Relaxed crystal structures

Hf2Co3Si4 (Pbcn), relaxed in r2SCAN:
{"group": "Pbcn", "cell": {"a": 6.681, "b": 5.158, "c": 13.584}, "sites": [["Hf", "8d", 0.1015, 0.23, 0.1456], ["Co", "4c", 0, 0.7237, 0.25], ["Co", "8d", 0.2227, 0.0066, 0.4818], ["Si", "8d", 0.0178, 0.2846, 0.5685], ["Si", "8d", 0.2463, 0.0208, 0.8133]]}

BaCuSi (P213), relaxed in r2SCAN:
{"group": "P2_13", "cell": {"a": 6.618}, "sites": [["Ba", "4a", 0.1244, 0.1244, 0.1244], ["Cu", "4a", 0.3983, 0.3983, 0.3983], ["Si", "4a", 0.8413, 0.8413, 0.8413]]}

LaScNi2Si2 (P-3m1), relaxed in r2SCAN:
{"group": "P-3m1", "cell": {"a": 4.14, "c": 7.088}, "sites": [["La", "1a", 0, 0, 0], ["Sc", "1b", 0, 0, 0.5], ["Ni", "2d", "1/3", "2/3", 0.3271], ["Si", "2d", "1/3", "2/3", 0.7001]]}

CaNi2Si3 (C2/m), relaxed in r2SCAN:
{"group": "C2/m", "cell": {"a": 15.303, "b": 3.84, "c": 9.236, "beta": 105.59}, "sites": [["Ca", "2a", 0, 0, 0], ["Ca", "4i", 0.1509, 0, 0.705], ["Ni", "4i", 0.2036, 0, 0.1016], ["Ni", "4i", 0.3543, 0, 0.5577], ["Ni", "4i", 0.4951, 0, 0.2433], ["Si", "2d", 0, 0.5, 0.5], ["Si", "4i", 0.0513, 0, 0.3595], ["Si", "4i", 0.2206, 0, 0.3704], ["Si", "4i", 0.3502, 0, 0.0581], ["Si", "4i", 0.3628, 0, 0.8088]]}

CaNi2Si3 (I4/mmm), relaxed in r2SCAN:
{"group": "I4/mmm", "cell": {"a": 3.957, "c": 23.447}, "sites": [["Ca", "4e", 0, 0, 0.1502], ["Ni", "4d", 0, 0.5, 0.25], ["Ni", "4e", 0, 0, 0.4022], ["Si", "4e", 0, 0, 0.3007], ["Si", "8g", 0, 0.5, 0.0503]]}

TiCoSi (Pnma), relaxed in PBEsol:
{"group": "Pnma", "cell": {"a": 6.054, "b": 3.674, "c": 6.814}, "sites": [["Ti", "4c", 0.0149, 0.25, 0.1915], ["Co", "4c", 0.1454, 0.25, 0.5652], ["Si", "4c", 0.2732, 0.25, 0.8861]]}

CaZrNi2Si2 (P-3m1), relaxed in r2SCAN:
{"group": "P-3m1", "cell": {"a": 4.113, "c": 7.006}, "sites": [["Ca", "1a", 0, 0, 0], ["Zr", "1b", 0, 0, 0.5], ["Ni", "2d", "1/3", "2/3", 0.3171], ["Si", "2d", "1/3", "2/3", 0.7049]]}
